Computed properties of Sc2CrS4 (C2/m)

This crystal was derived from Sc3S4 (C2/m; itself a constructed crystal) by replacing 33.3% of the Sc by Lu in an ordered pattern, then replacing Lu by Cr.

Structure relaxed by r2SCAN in a DFT program. Relaxed separately: PBEsol and the machine-learned potential PET-OMat-S.

Computing times, on virtual CPUs of a shared Intel Xeon server
Method | k-points | One run
r2SCAN | 10×10×6 | 3.1 min on 4 CPUs
PBEsol | 10×10×6 | 2.2 min on 2 CPUs
HSE06 | 8×8×5 | 2.6 min on 8 CPUs
PET-OMat-S | n/a | under 1 s on 1 CPU
One run is the wall time to compute the 7-atom cell from scratch, at fixed geometry with those k-points, plus any analysis of its bands, orbitals and charges, which differs between methods.

r2SCAN tends to overstate a metal's moments. The formation energy's elemental references include the S8 molecule. Bulk Sc2CrS4 was computed with parallel spins. At its relaxed geometry under PBEsol, the lower of two antiparallel starts ends about 40 meV per magnetic atom higher, and no other order was tried. That test may not hold for r2SCAN, which finds much larger moments.

{"space_group": "C2/m (No. 12)", "abc_angstrom": [12.146, 3.723, 6.396], "angles": [90, 104.02, 90], "sites": [["S", "4i", 0.1344, 0, 0.3487], ["S", "4i", 0.3778, 0, 0.1219], ["Cr", "2a", 0, 0, 0], ["Sc", "4i", 0.2403, 0, 0.746]]}

At 0 K, r2SCAN finds no imaginary vibration at the zone centre, though PET-OMat-S finds almost no stiffness against one strain.

Property | Method and value
Formation energy (eV/atom) | r2SCAN gives −1.814, PBEsol gives −1.528, PET-OMat-S gives −1.471
Spin moment per atom (μB) | r2SCAN gives 0.57, PBEsol gives 0.39
Volume per atom (Å³) | r2SCAN gives 20.05, PBEsol gives 17.98, PET-OMat-S gives 19.56
Bulk modulus (GPa) | PBEsol gives 55

It has no band gap in r2SCAN, and the states at the Fermi level are mainly Cr d and Sc d.